Relaxed structures from a DFT study of the reaction Cl* + H* → HCl(g) (recombinative desorption) at the two atoms of one dimer (Ge-Cl and Ge-H) on otherwise H-covered Si(001)-2×1, with its top two layers of Ge

They can include metastable forms and reference structures, such as a clean host or a free molecule. Learned potentials proposed many of the starting structures, and made any amorphous part.

A slab (ClGe32H47Si80), relaxed in r2SCAN+rVV10 with the first 64 atoms held:
160
Lattice="15.3748 0 0 0 15.3748 0 0 0 25" pbc="T T F"
H 1.922 0.789 6
H 5.766 0.789 6
H 9.609 0.789 6
H 13.453 0.789 6
H 1.922 3.055 6
H 5.766 3.055 6
H 9.609 3.055 6
H 13.453 3.055 6
H 1.922 4.633 6
H 5.766 4.633 6
H 9.609 4.633 6
H 13.453 4.633 6
H 1.922 6.899 6
H 5.766 6.899 6
H 9.609 6.899 6
H 13.453 6.899 6
H 1.922 8.476 6
H 5.766 8.476 6
H 9.609 8.476 6
H 13.453 8.476 6
H 1.922 10.742 6
H 5.766 10.742 6
H 9.609 10.742 6
H 13.453 10.742 6
H 1.922 12.32 6
H 5.766 12.32 6
H 9.609 12.32 6
H 13.453 12.32 6
H 1.922 14.586 6
H 5.766 14.586 6
H 9.609 14.586 6
H 13.453 14.586 6
Si 1.922 1.922 6.968
Si 5.766 1.922 6.968
Si 9.609 1.922 6.968
Si 13.453 1.922 6.968
Si 1.922 5.766 6.968
Si 5.766 5.766 6.968
Si 9.609 5.766 6.968
Si 13.453 5.766 6.968
Si 1.922 9.609 6.968
Si 5.766 9.609 6.968
Si 9.609 9.609 6.968
Si 13.453 9.609 6.968
Si 1.922 13.453 6.968
Si 5.766 13.453 6.968
Si 9.609 13.453 6.968
Si 13.453 13.453 6.968
Si 0 1.922 8.327
Si 3.844 1.922 8.327
Si 7.687 1.922 8.327
Si 11.531 1.922 8.327
Si 0 5.766 8.327
Si 3.844 5.766 8.327
Si 7.687 5.766 8.327
Si 11.531 5.766 8.327
Si 0 9.609 8.327
Si 3.844 9.609 8.327
Si 7.687 9.609 8.327
Si 11.531 9.609 8.327
Si 0 13.453 8.327
Si 3.844 13.453 8.327
Si 7.687 13.453 8.327
Si 11.531 13.453 8.327
Si 3.87 0 9.685
Si 7.662 0 9.685
Si 11.557 0 9.685
Si 15.349 0 9.685
Si 3.867 3.843 9.682
Si 7.662 3.844 9.684
Si 11.558 3.843 9.684
Si 15.35 3.844 9.684
Si 3.868 7.687 9.684
Si 7.662 7.687 9.684
Si 11.557 7.687 9.685
Si 15.35 7.687 9.684
Si 3.867 11.532 9.682
Si 7.662 11.531 9.684
Si 11.558 11.531 9.684
Si 15.35 11.531 9.684
Si 1.922 0 10.976
Si 9.609 0 10.976
Si 1.922 3.844 10.976
Si 9.611 3.843 10.974
Si 1.922 7.687 10.976
Si 9.609 7.688 10.976
Si 1.922 11.531 10.976
Si 9.611 11.532 10.974
Si 5.766 0 11.113
Si 13.453 0 11.112
Si 5.763 3.841 11.108
Si 13.454 3.843 11.111
Si 5.765 7.687 11.11
Si 13.454 7.688 11.113
Si 5.763 11.534 11.108
Si 13.455 11.532 11.111
Si 1.922 1.922 12.29
Si 9.609 1.922 12.291
Si 1.923 5.766 12.291
Si 9.614 5.765 12.29
Si 1.923 9.609 12.291
Si 9.613 9.61 12.29
Si 1.922 13.453 12.291
Si 9.61 13.452 12.291
Si 5.765 1.922 12.502
Si 13.454 1.922 12.502
Si 5.756 5.762 12.495
Si 13.458 5.764 12.5
Si 5.755 9.612 12.494
Si 13.458 9.612 12.5
Si 5.765 13.453 12.502
Si 13.454 13.453 12.502
Ge 0.085 1.922 13.802
Ge 3.759 1.923 13.802
Ge 7.771 1.924 13.803
Ge 11.447 1.923 13.802
Ge 7.761 5.738 13.788
Ge 0.087 5.766 13.802
Ge 3.758 5.767 13.806
Ge 11.454 5.76 13.803
Ge 0.086 9.609 13.803
Ge 3.758 9.609 13.805
Ge 7.76 9.638 13.789
Ge 11.453 9.615 13.803
Ge 0.085 13.453 13.803
Ge 3.76 13.453 13.802
Ge 7.772 13.452 13.802
Ge 11.447 13.453 13.803
Ge 0.685 0.001 15.125
Ge 3.16 0.001 15.125
Ge 8.371 0 15.124
Ge 10.846 0.001 15.125
Ge 0.685 3.844 15.125
Ge 3.16 3.844 15.127
Ge 8.373 3.839 15.137
Ge 10.848 3.842 15.129
Ge 0.689 7.687 15.125
Ge 3.164 7.688 15.131
Ge 8.396 7.688 15.053
Ge 10.877 7.688 15.127
Ge 0.686 11.531 15.126
Ge 3.161 11.531 15.127
Ge 8.373 11.537 15.135
Ge 10.847 11.533 15.13
H 0.087 0.001 16.539
H 3.758 0.002 16.539
H 7.773 -0.001 16.538
H 11.443 0.002 16.539
H 0.084 3.843 16.538
H 3.757 3.843 16.541
H 7.768 3.848 16.545
H 11.448 3.845 16.542
H 0.085 7.687 16.537
H 3.761 7.69 16.543
H 0.086 11.531 16.539
H 3.759 11.532 16.54
H 7.767 11.53 16.543
H 11.446 11.532 16.543
H 11.42 7.688 16.561
Cl 7.521 7.686 17.061

A slab (Ge32H46Si80), relaxed in r2SCAN+rVV10 with the first 64 atoms held:
158
Lattice="15.3748 0 0 0 15.3748 0 0 0 25" pbc="T T F"
H 1.922 0.789 6
H 5.766 0.789 6
H 9.609 0.789 6
H 13.453 0.789 6
H 1.922 3.055 6
H 5.766 3.055 6
H 9.609 3.055 6
H 13.453 3.055 6
H 1.922 4.633 6
H 5.766 4.633 6
H 9.609 4.633 6
H 13.453 4.633 6
H 1.922 6.899 6
H 5.766 6.899 6
H 9.609 6.899 6
H 13.453 6.899 6
H 1.922 8.476 6
H 5.766 8.476 6
H 9.609 8.476 6
H 13.453 8.476 6
H 1.922 10.742 6
H 5.766 10.742 6
H 9.609 10.742 6
H 13.453 10.742 6
H 1.922 12.32 6
H 5.766 12.32 6
H 9.609 12.32 6
H 13.453 12.32 6
H 1.922 14.586 6
H 5.766 14.586 6
H 9.609 14.586 6
H 13.453 14.586 6
Si 1.922 1.922 6.968
Si 5.766 1.922 6.968
Si 9.609 1.922 6.968
Si 13.453 1.922 6.968
Si 1.922 5.766 6.968
Si 5.766 5.766 6.968
Si 9.609 5.766 6.968
Si 13.453 5.766 6.968
Si 1.922 9.609 6.968
Si 5.766 9.609 6.968
Si 9.609 9.609 6.968
Si 13.453 9.609 6.968
Si 1.922 13.453 6.968
Si 5.766 13.453 6.968
Si 9.609 13.453 6.968
Si 13.453 13.453 6.968
Si 0 1.922 8.327
Si 3.844 1.922 8.327
Si 7.687 1.922 8.327
Si 11.531 1.922 8.327
Si 0 5.766 8.327
Si 3.844 5.766 8.327
Si 7.687 5.766 8.327
Si 11.531 5.766 8.327
Si 0 9.609 8.327
Si 3.844 9.609 8.327
Si 7.687 9.609 8.327
Si 11.531 9.609 8.327
Si 0 13.453 8.327
Si 3.844 13.453 8.327
Si 7.687 13.453 8.327
Si 11.531 13.453 8.327
Si 3.871 0 9.685
Si 7.663 0 9.684
Si 11.559 0 9.683
Si 15.351 0 9.682
Si 3.867 3.843 9.683
Si 7.662 3.844 9.685
Si 11.557 3.845 9.685
Si 15.345 3.845 9.686
Si 3.866 7.687 9.682
Si 7.664 7.687 9.681
Si 11.56 7.687 9.685
Si 15.348 7.687 9.683
Si 3.867 11.531 9.683
Si 7.662 11.53 9.685
Si 11.557 11.53 9.686
Si 15.346 11.53 9.686
Si 1.923 0 10.975
Si 9.611 0 10.974
Si 1.92 3.843 10.974
Si 9.608 3.843 10.978
Si 1.92 7.687 10.975
Si 9.608 7.687 10.973
Si 1.92 11.531 10.974
Si 9.608 11.532 10.978
Si 5.769 0 11.114
Si 13.457 0 11.108
Si 5.765 3.84 11.109
Si 13.451 3.85 11.118
Si 5.767 7.687 11.102
Si 13.457 7.687 11.116
Si 5.765 11.535 11.109
Si 13.451 11.525 11.118
Si 1.922 1.922 12.289
Si 9.613 1.92 12.29
Si 1.92 5.765 12.289
Si 9.643 5.771 12.295
Si 1.92 9.609 12.289
Si 9.643 9.604 12.296
Si 1.922 13.453 12.289
Si 9.613 13.454 12.29
Si 5.767 1.923 12.505
Si 13.455 1.921 12.497
Si 5.755 5.769 12.489
Si 13.438 5.77 12.512
Si 5.755 9.605 12.489
Si 13.438 9.604 12.512
Si 5.768 13.452 12.505
Si 13.455 13.454 12.496
Ge 0.084 1.922 13.8
Ge 3.76 1.922 13.801
Ge 7.776 1.923 13.803
Ge 11.453 1.928 13.799
Ge 7.755 5.732 13.799
Ge 0.08 5.767 13.798
Ge 3.757 5.765 13.801
Ge 0.08 9.607 13.798
Ge 3.757 9.61 13.801
Ge 7.754 9.642 13.8
Ge 11.453 13.448 13.799
Ge 0.084 13.452 13.8
Ge 3.76 13.453 13.801
Ge 7.776 13.452 13.803
Ge 11.45 5.865 13.851
Ge 11.45 9.511 13.851
Ge 8.775 7.687 14.753
Ge 0.684 0 15.123
Ge 3.159 0 15.124
Ge 8.381 0 15.126
Ge 10.857 0 15.121
Ge 0.682 3.846 15.122
Ge 3.157 3.843 15.124
Ge 8.417 3.833 15.129
Ge 10.891 3.875 15.103
Ge 0.684 7.687 15.123
Ge 3.159 7.687 15.123
Ge 0.682 11.528 15.122
Ge 3.158 11.532 15.124
Ge 8.417 11.542 15.129
Ge 10.891 11.501 15.103
Ge 11.146 7.688 15.531
H 0.088 -0.001 16.538
H 3.758 0 16.538
H 7.782 -0.001 16.54
H 11.45 0 16.537
H 0.088 3.843 16.538
H 3.758 3.846 16.537
H 11.451 3.838 16.534
H 7.794 3.86 16.532
H 0.092 7.687 16.539
H 3.765 7.688 16.535
H 0.088 11.53 16.537
H 3.758 11.53 16.537
H 7.794 11.514 16.532
H 11.451 11.537 16.534

A slab (Ge32H46Si80), relaxed in r2SCAN+rVV10 with the first 64 atoms held:
158
Lattice="15.3748 0 0 0 15.3748 0 0 0 25" pbc="T T F"
H 1.922 0.789 6
H 5.766 0.789 6
H 9.609 0.789 6
H 13.453 0.789 6
H 1.922 3.055 6
H 5.766 3.055 6
H 9.609 3.055 6
H 13.453 3.055 6
H 1.922 4.633 6
H 5.766 4.633 6
H 9.609 4.633 6
H 13.453 4.633 6
H 1.922 6.899 6
H 5.766 6.899 6
H 9.609 6.899 6
H 13.453 6.899 6
H 1.922 8.476 6
H 5.766 8.476 6
H 9.609 8.476 6
H 13.453 8.476 6
H 1.922 10.742 6
H 5.766 10.742 6
H 9.609 10.742 6
H 13.453 10.742 6
H 1.922 12.32 6
H 5.766 12.32 6
H 9.609 12.32 6
H 13.453 12.32 6
H 1.922 14.586 6
H 5.766 14.586 6
H 9.609 14.586 6
H 13.453 14.586 6
Si 1.922 1.922 6.968
Si 5.766 1.922 6.968
Si 9.609 1.922 6.968
Si 13.453 1.922 6.968
Si 1.922 5.766 6.968
Si 5.766 5.766 6.968
Si 9.609 5.766 6.968
Si 13.453 5.766 6.968
Si 1.922 9.609 6.968
Si 5.766 9.609 6.968
Si 9.609 9.609 6.968
Si 13.453 9.609 6.968
Si 1.922 13.453 6.968
Si 5.766 13.453 6.968
Si 9.609 13.453 6.968
Si 13.453 13.453 6.968
Si 0 1.922 8.327
Si 3.844 1.922 8.327
Si 7.687 1.922 8.327
Si 11.531 1.922 8.327
Si 0 5.766 8.327
Si 3.844 5.766 8.327
Si 7.687 5.766 8.327
Si 11.531 5.766 8.327
Si 0 9.609 8.327
Si 3.844 9.609 8.327
Si 7.687 9.609 8.327
Si 11.531 9.609 8.327
Si 0 13.453 8.327
Si 3.844 13.453 8.327
Si 7.687 13.453 8.327
Si 11.531 13.453 8.327
Si 3.867 0 9.682
Si 7.66 0 9.683
Si 11.555 0 9.684
Si 15.347 0 9.685
Si 3.873 3.845 9.686
Si 7.662 3.845 9.686
Si 11.556 3.844 9.685
Si 15.352 3.843 9.683
Si 3.871 7.687 9.683
Si 7.658 7.687 9.685
Si 11.555 7.687 9.681
Si 15.353 7.687 9.682
Si 3.873 11.53 9.686
Si 7.661 11.53 9.685
Si 11.556 11.53 9.685
Si 15.352 11.531 9.683
Si 1.921 0 10.975
Si 9.607 0 10.974
Si 1.924 3.844 10.974
Si 9.611 3.843 10.978
Si 1.924 7.687 10.975
Si 9.61 7.687 10.973
Si 1.924 11.531 10.974
Si 9.611 11.532 10.978
Si 5.762 0 11.108
Si 13.45 0 11.114
Si 5.768 3.85 11.118
Si 13.454 3.84 11.109
Si 5.761 7.687 11.116
Si 13.452 7.687 11.102
Si 5.768 11.525 11.118
Si 13.454 11.535 11.109
Si 1.921 1.922 12.289
Si 9.605 1.92 12.29
Si 1.924 5.765 12.289
Si 9.576 5.771 12.296
Si 1.924 9.609 12.289
Si 9.575 9.604 12.295
Si 1.921 13.453 12.289
Si 9.605 13.454 12.29
Si 5.764 1.921 12.496
Si 13.451 1.923 12.505
Si 5.78 5.77 12.512
Si 13.463 5.769 12.489
Si 5.781 9.605 12.512
Si 13.463 9.606 12.489
Si 5.764 13.454 12.497
Si 13.451 13.452 12.505
Ge 0.084 1.921 13.801
Ge 3.76 1.923 13.8
Ge 7.765 1.927 13.799
Ge 11.442 1.923 13.803
Ge 11.464 5.732 13.8
Ge 0.086 5.765 13.801
Ge 3.764 5.768 13.798
Ge 0.087 9.61 13.801
Ge 3.764 9.608 13.798
Ge 11.464 9.642 13.799
Ge 7.765 13.447 13.799
Ge 0.084 13.453 13.801
Ge 3.759 13.453 13.8
Ge 11.442 13.452 13.803
Ge 7.768 5.864 13.851
Ge 7.769 9.51 13.851
Ge 10.444 7.687 14.753
Ge 0.685 0 15.124
Ge 3.16 0 15.123
Ge 8.362 0 15.121
Ge 10.838 0 15.126
Ge 0.686 3.842 15.124
Ge 3.162 3.847 15.122
Ge 10.802 3.833 15.129
Ge 8.328 3.874 15.103
Ge 0.685 7.687 15.123
Ge 3.16 7.688 15.123
Ge 0.686 11.532 15.124
Ge 3.162 11.529 15.122
Ge 8.328 11.5 15.103
Ge 10.802 11.542 15.129
Ge 8.072 7.687 15.531
H 0.085 0 16.538
H 3.756 0.001 16.538
H 7.769 -0.001 16.537
H 11.437 0 16.54
H 0.086 3.845 16.537
H 3.756 3.844 16.537
H 7.768 3.837 16.534
H 11.424 3.861 16.532
H 0.08 7.687 16.535
H 3.752 7.688 16.539
H 0.086 11.529 16.537
H 3.756 11.531 16.537
H 7.768 11.537 16.534
H 11.425 11.514 16.532
